Relaxed structures: Fm-3m Ag(111) on Immm Li2PdO2(011)

4 cells of Ag(111) on 2 of Li2PdO2(011), with [10-1] along [100]; the film is strained by +3.5% and −1.1% in the plane and −0.7% along its normal. The learned potential PET-MAD placed the film on the substrate, for up to three pairs of terminations. DFT then relaxed up to 6 Å on each side of the interface, with the rest of the substrate held and the rest of the film rigid, and the same atoms of each slab alone.

The interface (Ag20Li28O28Pd14), relaxed in r2SCAN+rVV10:
90
Lattice="2.9884 0 0 0 9.8902 0 0 0 48" pbc="T T F"
Li 1.502 1.165 7.045
Li 0.008 6.11 7.045
O 0.005 2.253 7.473
O 1.499 7.198 7.473
Pd 1.498 3.559 7.962
Pd 0.004 8.504 7.962
O 0.003 4.852 8.462
O 1.498 9.797 8.462
Li 0.004 1.137 9.032
Li 1.498 6.083 9.032
Li 0.004 4.504 10.361
Li 1.499 9.449 10.361
O 0.001 0.811 10.893
O 1.495 5.756 10.893
Pd 1.495 2.097 11.402
Pd 0.001 7.042 11.402
O 0 3.381 11.911
O 1.494 8.326 11.911
Li 1.494 4.64 12.424
Li 0 9.585 12.424
Li 0 3.09 13.807
Li 1.494 8.035 13.807
O 1.494 4.349 14.32
O 0 9.294 14.32
Pd 1.494 0.688 14.844
Pd 0 5.633 14.844
O 0 1.972 15.367
O 1.494 6.918 15.367
Li 1.494 3.231 15.88
Li 0 8.177 15.88
Li 0 1.682 17.264
Li 1.494 6.627 17.264
O 1.494 2.941 17.777
O 0 7.886 17.777
Pd 0 4.225 18.3
Pd 1.494 9.17 18.3
O 0 0.564 18.823
O 1.494 5.509 18.823
Li 1.494 1.823 19.336
Li 0 6.768 19.336
Li 0 0.273 20.72
Li 1.494 5.218 20.72
O 1.494 1.532 21.233
O 0 6.477 21.233
Pd 0 2.817 21.756
Pd 1.494 7.762 21.756
O 1.494 4.101 22.279
O 0 9.046 22.279
Li 1.494 0.415 22.793
Li 0 5.36 22.793
Li 1.494 3.81 24.176
Li 0 8.755 24.176
O 1.494 0.124 24.689
O 0 5.069 24.689
Pd 0 1.408 25.2
Pd 1.494 6.353 25.2
O 1.495 2.692 25.714
O 2.987 7.637 25.714
Li 0.002 3.952 26.247
Li 1.492 8.897 26.247
Li 1.484 2.376 27.585
Li 0.009 7.319 27.585
O 0.02 3.612 28.131
O 1.473 8.557 28.13
Pd 1.523 4.881 28.711
Pd 2.959 9.825 28.71
O 1.459 1.246 29.147
O 0.034 6.192 29.149
Li 2.945 2.414 29.565
Li 1.536 7.361 29.565
Ag 2.166 3.889 31.748
Ag 2.32 8.834 31.748
Ag 0.866 1.387 31.797
Ag 0.63 6.332 31.798
Ag 2.287 2.146 34.095
Ag 0.731 4.619 34.097
Ag 2.199 7.091 34.095
Ag 0.767 9.565 34.097
Ag 2.243 0.425 36.43
Ag 0.749 2.897 36.43
Ag 2.243 5.37 36.43
Ag 0.749 7.842 36.43
Ag 0.748 1.191 38.745
Ag 2.242 3.663 38.745
Ag 0.748 6.136 38.745
Ag 2.242 8.608 38.745
Ag 2.237 1.965 41.078
Ag 0.743 4.438 41.078
Ag 2.237 6.91 41.078
Ag 0.743 9.383 41.078

The strained slab of Fm-3m Ag(111) alone (Ag20), relaxed in r2SCAN+rVV10:
20
Lattice="2.9884 0 0 0 9.8902 0 0 0 22.4" pbc="T T F"
Ag 0.748 6.331 6.548
Ag 2.242 8.803 6.548
Ag 0.752 1.385 6.553
Ag 2.239 3.858 6.551
Ag 2.244 2.156 8.883
Ag 0.75 4.628 8.883
Ag 2.246 7.101 8.883
Ag 0.752 9.574 8.883
Ag 2.244 0.456 11.204
Ag 0.75 2.928 11.204
Ag 2.244 5.401 11.204
Ag 0.75 7.873 11.204
Ag 0.749 1.222 13.52
Ag 2.243 3.694 13.52
Ag 0.749 6.167 13.52
Ag 2.243 8.639 13.52
Ag 2.238 1.996 15.852
Ag 0.744 4.469 15.852
Ag 2.238 6.941 15.852
Ag 0.744 9.414 15.852
